Computed properties of Ni3PdRu4Bi8 (P-3m1)

Ni3PdRu4Bi8 was derived from NiPtBi2 (P-3m1; itself a constructed crystal) by replacing 25% of the Ni by Pd in an ordered pattern, then replacing Pt by Ru.

Method
VASP relaxed the cell in r2SCAN, with PBE PAW potentials (Ni, Ru_pv, Pd, Bi_d), a 450 eV cutoff, Gaussian smearing of 0.1 eV. A copy was also relaxed with PBEsol (VASP) and the machine-learned potential PET-OMat-S.

Computing times, on virtual CPUs of a shared Intel Xeon server
Method | k-points | One run
r2SCAN (VASP) | 6×4×4 | not given
r2SCAN (GPAW) | 6×4×4 | 35 min on 8 CPUs
PBEsol (VASP) | 6×4×4 | not given
PET-OMat-S | n/a | under 1 s on 1 CPU
One run is the wall time to compute the 16-atom cell from scratch, at fixed geometry with those k-points, plus any analysis of its bands, orbitals and charges, which differs between methods.

A machine-learned potential finds that this structure, once disturbed, distorts and gains at least 7 meV per atom. The properties listed below are for a state with no moment on Ni. The density of states is a broadened average over interpolated bands, and can be 20% or more from the value at the Fermi level itself.

Structure
The crystal is trigonal (P-3m1). Its primitive cell in extended XYZ format, in Å:
16
Lattice="0 0 5.5572 8.2612 0 0 -4.1306 7.1544 0" pbc="T T T"
Pd 0 0 0
Ni -2.065 3.577 0
Ni 4.131 0 0
Ni 2.065 3.577 0
Ru 0 0 2.779
Ru -2.065 3.577 2.779
Ru 4.131 0 2.779
Ru 2.065 3.577 2.779
Bi 0 2.428 1.403
Bi -2.028 5.94 1.403
Bi 4.131 2.385 1.351
Bi 2.028 5.94 1.403
Bi 2.103 1.214 4.155
Bi 0 4.77 4.206
Bi 6.158 1.214 4.155
Bi 4.131 4.726 4.155

Properties
Method | Formation energy (eV/atom) | Volume per atom (Å³) | Bulk modulus (GPa) | Density of states within 0.4 eV of E_F (states/eV per atom)
r2SCAN | 0.147 | 20.53 | n/a | 0.65
PBEsol | 0.127 | 20.07 | n/a | 0.69
PET-OMat-S | 0.162 | 20.93 | 100 | n/a

It has no band gap in r2SCAN, and the states at the Fermi level are mainly Ru d and Ni d.

Stability
At 0 K, PET-OMat-S finds it unstable, with imaginary vibration at the zone centre (down to 25i cm⁻¹). In r2SCAN it is unstable against its elements.